Relaxed surfaces of CuTe (P63mc)

Miller indices refer to the conventional cell with roughly a = 4.0 Å, c = 7.0 Å. A slab's termination, or an adsorbate's site, needn't be the most stable one. Unless it was free, the lattice is the bulk crystal's, which may come from another functional.

A (10-11) slab (20 Cu and 20 Te atoms), relaxed in r2SCAN+rVV10 with the first 12 atoms held:
40
Lattice="7.9706 0 0 1.9927 7.8809 0 0 0 28.2859" pbc="T T F"
Te 3.985 6.617 11.847
Te 7.971 6.617 11.847
Cu 1.993 7.045 13.336
Cu 5.978 7.045 13.336
Cu 1.993 2.853 13.853
Cu 5.978 2.853 13.853
Te 3.985 1.417 14.433
Te 7.971 1.417 14.433
Te 1.993 5.106 14.95
Te 5.978 5.106 14.95
Cu 3.985 5.534 16.438
Cu 7.971 5.534 16.438
Te 3.981 4.217 7.986
Te 7.978 4.219 7.986
Te 1.992 7.86 8.519
Te 5.978 7.854 8.53
Cu 1.995 5.332 9.134
Cu 5.978 5.321 9.116
Cu 3.986 2.22 9.647
Cu 7.972 2.221 9.649
Cu 1.99 0.592 10.047
Cu 5.98 0.595 10.047
Cu 3.988 4.471 10.572
Cu 7.97 4.473 10.569
Te 1.993 2.896 11.333
Te 5.98 2.896 11.333
Cu 3.984 1.315 16.944
Cu 7.97 1.356 16.964
Te 3.974 7.786 17.552
Te 7.981 7.787 17.551
Te 3.996 3.595 17.98
Te 7.976 3.593 18.122
Cu 2.054 3.941 19.592
Cu 5.938 3.863 19.6
Cu 4.036 7.601 20.071
Cu 7.917 7.576 20.068
Te 1.995 6.232 20.532
Te 5.97 6.09 20.666
Te 5.355 1.917 21.113
Te 2.583 1.964 21.088

A (10-12) slab (24 Cu and 24 Te atoms), relaxed in r2SCAN+rVV10 with the first 16 atoms held:
48
Lattice="7.9706 0 0 0 9.8917 0 0 0 28.3692" pbc="T T F"
Cu 0 6.015 12.074
Cu 3.985 6.015 12.074
Te 0 3.667 12.999
Te 3.985 3.667 12.999
Cu 1.993 9.355 13.722
Cu 5.978 9.355 13.722
Te 0 7.81 13.823
Te 3.985 7.81 13.823
Cu 1.993 3.606 14.546
Cu 5.978 3.606 14.546
Te 1.993 1.258 15.471
Te 5.978 1.258 15.471
Cu 0 6.946 16.194
Cu 3.985 6.946 16.194
Te 1.993 5.401 16.295
Te 5.978 5.401 16.295
Te 3.985 8.228 7.936
Te 0 8.197 7.965
Te 0 2.616 8.499
Te 3.985 2.639 8.504
Cu 0 0.22 9.516
Cu 3.985 0.235 9.503
Cu 2.003 8.404 9.519
Cu 5.967 8.404 9.519
Cu 1.984 3.67 9.643
Cu 5.987 3.67 9.643
Te 1.992 6.047 10.55
Te 5.978 6.047 10.55
Cu 0 2.137 11.022
Cu 3.985 2.14 11.017
Te 1.996 0.39 11.362
Te 5.975 0.39 11.362
Cu 0 1.327 17.031
Cu 3.985 1.214 17.08
Te 0 8.827 17.803
Te 3.985 8.699 17.97
Te 0 3.121 18.749
Te 3.985 3.153 18.696
Cu 1.99 4.699 18.738
Cu 5.98 4.699 18.738
Cu 1.934 8.866 19.556
Cu 6.036 8.866 19.556
Cu 0 0.765 19.674
Cu 3.985 0.764 19.698
Te 1.391 6.492 20.42
Te 6.58 6.492 20.42
Te 1.981 0.825 21.243
Te 5.99 0.825 21.243

A (10-16) slab (40 Cu and 40 Te atoms), relaxed in r2SCAN+rVV10 with the first 28 atoms held:
80
Lattice="7.9706 0 0 0 21.8868 0 0 0 25.4325" pbc="T T F"
Cu 0 20.86 10.854
Cu 3.985 20.86 10.854
Te 0 6.316 10.991
Te 3.985 6.316 10.991
Cu 1.993 7.74 11.599
Cu 5.978 7.74 11.599
Te 1.993 15.082 11.736
Te 5.978 15.082 11.736
Cu 1.993 17.595 11.971
Cu 5.978 17.595 11.971
Te 1.993 3.05 12.108
Te 5.978 3.05 12.108
Cu 0 4.474 12.716
Cu 3.985 4.474 12.716
Te 0 11.817 12.853
Te 3.985 11.817 12.853
Cu 0 14.329 13.089
Cu 3.985 14.329 13.089
Te 0 21.671 13.225
Te 3.985 21.671 13.225
Cu 1.993 1.209 13.833
Cu 5.978 1.209 13.833
Te 1.993 8.551 13.97
Te 5.978 8.551 13.97
Cu 1.993 11.064 14.206
Cu 5.978 11.064 14.206
Te 1.993 18.406 14.342
Te 5.978 18.406 14.342
Te 5.978 6.39 6.993
Te 1.993 5.405 7.254
Te 1.993 16.866 7.625
Te 5.978 16.893 8.108
Te 0.039 2.935 8.288
Te 3.946 2.935 8.288
Cu 0.074 15.527 8.471
Cu 3.911 15.527 8.471
Cu 4.201 5.469 8.566
Cu 7.755 5.469 8.566
Te 4.034 12.932 8.597
Te 7.922 12.932 8.597
Cu 1.993 18.911 9.141
Cu 1.993 6.94 9.247
Cu 5.978 14.468 9.173
Cu 5.978 7.243 9.278
Cu 1.993 14.29 9.272
Te 1.993 21.488 9.383
Te 5.978 21.689 9.474
Cu 1.993 2.146 9.693
Cu 5.978 2.309 9.655
Te 1.993 9.531 9.725
Te 5.978 9.696 9.964
Cu 0.094 11.084 10.368
Cu 3.892 11.084 10.368
Te 4.037 18.353 10.632
Te 7.919 18.353 10.632
Cu 1.993 15.827 14.239
Cu 5.978 15.877 14.175
Cu 5.978 4.015 14.486
Cu 1.993 3.854 14.563
Te 0.038 5.371 15.139
Te 3.948 5.371 15.139
Cu 0 19.848 15.051
Cu 3.986 19.848 15.051
Cu 3.994 12.602 15.262
Cu 7.962 12.602 15.262
Cu 0.011 7.901 15.425
Cu 3.974 7.901 15.425
Te 4.024 15.102 15.615
Te 7.932 15.102 15.615
Cu 4.045 0.542 15.702
Cu 7.911 0.542 15.702
Te 5.978 2.158 16.231
Te 1.993 1.964 16.31
Cu 1.993 9.411 16.423
Te 5.978 11.377 16.728
Te 1.993 11.944 16.691
Te 4.583 20.58 17.391
Te 7.373 20.58 17.391
Te 4.233 9.097 17.596
Te 7.723 9.097 17.596

A (11-21) slab (28 Cu and 28 Te atoms), relaxed in r2SCAN+rVV10 with the first 20 atoms held:
56
Lattice="8.1289 0 0 2.2673 12.4994 0 0 0 27.407" pbc="T T F"
Te 4.305 0.748 11.645
Te 1.374 6.998 11.645
Cu 4.231 3.255 11.926
Cu 9.429 9.505 11.926
Te 6.416 4.279 12.604
Te 3.485 10.529 12.604
Cu 8.296 2.62 12.885
Cu 5.365 8.869 12.885
Te 2.351 3.644 13.563
Te 7.549 9.894 13.563
Cu 2.277 6.151 13.844
Cu 7.476 12.4 13.844
Te 7.392 0.925 14.522
Te 4.462 7.175 14.522
Cu 6.342 5.515 14.803
Cu 3.411 11.765 14.803
Te 3.328 0.29 15.481
Te 8.526 6.54 15.481
Cu 3.254 2.797 15.762
Cu 8.453 9.047 15.762
Te 4.902 2.294 8.163
Te 7.321 5.101 8.187
Te 1.971 8.543 8.163
Te 4.391 11.35 8.187
Cu 4.121 0.041 9.106
Cu 1.19 6.29 9.106
Cu 0.928 3.789 9.514
Cu 6.126 10.038 9.514
Te 3.366 4.379 9.726
Te 8.564 10.628 9.726
Cu 6.276 0.787 9.913
Cu 6.589 3.322 9.925
Cu 3.345 7.037 9.913
Cu 3.658 9.572 9.925
Te 0.438 1.522 10.609
Te 5.636 7.772 10.609
Cu 7.374 5.756 10.714
Cu 4.444 12.005 10.714
Te 5.447 3.82 16.371
Te 2.516 10.07 16.371
Cu 7.231 2.022 16.766
Cu 4.3 8.271 16.766
Te 1.257 3.134 17.348
Te 6.455 9.384 17.348
Cu 1.179 5.59 17.794
Cu 6.377 11.839 17.794
Cu 3.036 1.528 18.034
Cu 8.234 7.778 18.034
Te 6.445 0.274 18.427
Te 3.515 6.524 18.427
Cu 5.388 4.506 18.814
Cu 2.457 10.756 18.814
Te 7.369 5.85 19.457
Te 4.438 12.1 19.457
Te 4.849 2.219 19.804
Te 1.919 8.468 19.804

A (21-32) slab (18 Cu and 18 Te atoms), relaxed in r2SCAN+rVV10 with the first 14 atoms held:
36
Lattice="8.1289 0 0 3.9077 9.7933 0 0 0 25.7352" pbc="T T F"
Cu 5.052 9.337 10.802
Te 10.323 5.612 11.26
Cu 5.208 0.354 11.619
Te 7.236 8.465 11.668
Cu 2.121 3.208 12.027
Te 11.3 9.276 12.484
Cu 6.185 4.019 12.843
Te 4.305 2.337 12.893
Cu 3.098 6.873 13.251
Te 8.369 3.148 13.709
Te 5.282 6.001 14.117
Cu 7.162 7.684 14.067
Cu 8.296 0.744 14.475
Te 9.346 6.812 14.933
Te 8.386 8.241 8.017
Te 4.21 8.502 8.45
Te 5.038 1.081 9.078
Cu 10.297 7.339 9.317
Cu 6.324 7.539 9.3
Te 0.894 2.049 9.986
Cu 4.287 6.467 10.114
Cu 8.211 6.468 10.249
Te 6.234 4.874 10.347
Cu 3.105 1.229 10.745
Cu 6.682 2.278 11.073
Te 6.245 9.688 15.315
Cu 4.252 1.564 15.358
Cu 9.088 4.421 15.782
Te 6.389 0.567 16.139
Cu 6.008 7.397 16.402
Cu 4.813 5.236 16.546
Te 3.113 3.453 16.579
Cu 9.969 8.055 17.056
Te 7.246 4.926 17.424
Te 3.965 7.155 17.977
Te 7.833 7.496 18.28

A (10-13) slab (28 Cu and 28 Te atoms), relaxed in r2SCAN+rVV10 with the first 26 atoms held:
56
Lattice="7.9706 0 0 1.9927 12.5461 0 0 0 28.2281" pbc="T T F"
Te 3.985 11.221 11.147
Te 7.971 11.221 11.147
Cu 3.985 0.21 11.353
Cu 7.971 0.21 11.353
Te 1.993 4.473 11.472
Te 5.978 4.473 11.472
Cu 3.985 4.109 12.977
Cu 7.971 4.109 12.977
Te 1.993 8.373 13.096
Te 5.978 8.373 13.096
Cu 3.985 9.907 13.302
Cu 7.971 9.907 13.302
Te 3.985 1.625 13.421
Te 7.971 1.625 13.421
Cu 1.993 1.261 14.926
Cu 5.978 1.261 14.926
Te 3.985 5.524 15.045
Te 7.971 5.524 15.045
Cu 1.993 7.059 15.251
Cu 5.978 7.059 15.251
Te 3.985 11.323 15.37
Te 7.971 11.323 15.37
Cu 1.993 10.958 16.875
Cu 5.978 10.958 16.875
Te 1.993 2.676 16.994
Te 5.978 2.676 16.994
Te 2.05 10.078 7.319
Te 6.043 9.34 7.75
Te 3.992 1.255 8.787
Te 7.97 1.605 9.131
Cu 3.868 9.707 9.054
Cu 8.204 9.74 9.065
Cu 2.032 11.592 9.248
Te 7.89 7.214 9.342
Cu 5.989 11.279 9.333
Te 3.943 7.199 9.469
Cu 2.206 2.383 10.088
Cu 5.766 2.331 10.157
Cu 1.899 6.992 10.949
Cu 5.963 6.965 10.989
Cu 3.991 4.227 17.24
Te 1.985 8.484 17.239
Cu 7.961 4.234 17.258
Te 5.979 8.382 17.334
Cu 2.01 0.202 17.512
Cu 5.968 0.195 17.515
Cu 3.933 8.126 18.928
Cu 8.017 8.145 18.946
Te 1.999 12.425 19.044
Te 5.98 12.372 19.071
Te 3.377 5.639 19.249
Te 8.564 5.65 19.272
Cu 5.952 9.846 19.43
Cu 2.001 9.917 19.388
Te 7.98 9.678 20.927
Te 3.955 9.587 20.957

A (11-26) slab (22 Cu and 22 Te atoms), relaxed in r2SCAN+rVV10 with the first 12 atoms held:
44
Lattice="6.9028 0 0 0 13.8975 0 0 0 24.5427" pbc="T T F"
Cu 2.301 0.189 11.193
Cu 1.15 7.138 11.193
Te 2.301 4.895 11.318
Te 1.15 11.844 11.318
Cu 4.602 5.424 12.209
Cu 5.752 12.373 12.209
Te 5.752 3.181 12.333
Te 4.602 10.13 12.333
Cu 1.15 3.71 13.225
Cu 2.301 10.658 13.225
Te 2.301 1.467 13.349
Te 1.15 8.416 13.349
Te 0.988 4.8 6.999
Te 2.464 11.749 6.999
Te 4.457 3.013 8.051
Te 5.897 9.961 8.051
Cu 6.012 4.816 8.638
Cu 4.342 11.765 8.638
Cu 2.233 3.822 8.976
Cu 1.156 6.221 8.996
Cu 1.219 10.771 8.976
Cu 2.295 13.17 8.996
Te 1.181 1.532 9.331
Te 2.271 8.481 9.331
Cu 5.693 2.048 10
Cu 4.661 8.997 10
Te 5.683 6.693 10.313
Te 4.671 13.641 10.313
Cu 4.523 2.158 14.348
Te 4.636 6.82 14.282
Cu 5.831 9.107 14.348
Te 5.718 13.769 14.282
Cu 5.839 4.573 14.553
Cu 4.515 11.521 14.553
Cu 1.049 0.426 15.339
Cu 2.403 7.374 15.339
Te 1.35 5.074 15.374
Te 2.102 12.023 15.374
Cu 2.31 2.713 15.712
Cu 1.142 9.662 15.712
Te 4.905 3.264 16.565
Te 5.449 10.213 16.565
Te 0.474 1.874 17.295
Te 2.978 8.823 17.295

A (10-14) slab (28 Cu and 28 Te atoms), relaxed in r2SCAN+rVV10 with the first 20 atoms held:
56
Lattice="7.9706 0 0 0 15.5174 0 0 0 24.7656" pbc="T T F"
Te 0 6.431 10.41
Te 3.985 6.431 10.41
Te 1.993 13.167 10.935
Te 5.978 13.167 10.935
Cu 0 14.663 11.332
Cu 3.985 14.663 11.332
Cu 1.993 5.881 11.858
Cu 5.978 5.881 11.858
Te 1.993 3.361 11.986
Te 5.978 3.361 11.986
Te 0 10.096 12.511
Te 3.985 10.096 12.511
Cu 1.993 11.593 12.908
Cu 5.978 11.593 12.908
Cu 0 2.811 13.433
Cu 3.985 2.811 13.433
Te 0 0.29 13.562
Te 3.985 0.29 13.562
Te 1.993 7.025 14.087
Te 5.978 7.025 14.087
Te 0.003 12.302 7.085
Te 3.983 12.302 7.085
Te 1.993 3.541 7.334
Te 5.978 4.084 7.851
Cu 0.285 4.737 8.628
Cu 3.7 4.737 8.628
Cu 1.993 12.011 8.634
Cu 5.978 12.026 8.627
Te 5.978 9.499 8.741
Te 1.993 9.482 8.751
Cu 0.001 13.728 9.092
Cu 3.984 13.728 9.092
Te 3.991 0.77 9.36
Te 7.965 0.77 9.36
Cu 1.993 2.337 9.578
Cu 5.978 2.308 9.6
Cu 3.993 8.953 10.181
Cu 7.962 8.953 10.181
Cu 1.993 4.508 14.283
Cu 5.978 4.511 14.287
Cu 0.005 8.555 14.576
Cu 3.98 8.555 14.576
Cu 0.042 11.191 14.864
Cu 3.943 11.191 14.864
Te 1.993 12.84 15.109
Cu 5.978 15.258 15.127
Cu 1.993 15.368 15.124
Te 5.978 12.697 15.217
Te 0 3.984 15.768
Te 3.985 3.984 15.768
Cu 4.002 1.446 15.885
Cu 7.954 1.446 15.885
Te 0.603 9.593 16.797
Te 3.383 9.593 16.797
Te 5.978 0.895 17.349
Te 1.993 0.992 17.35
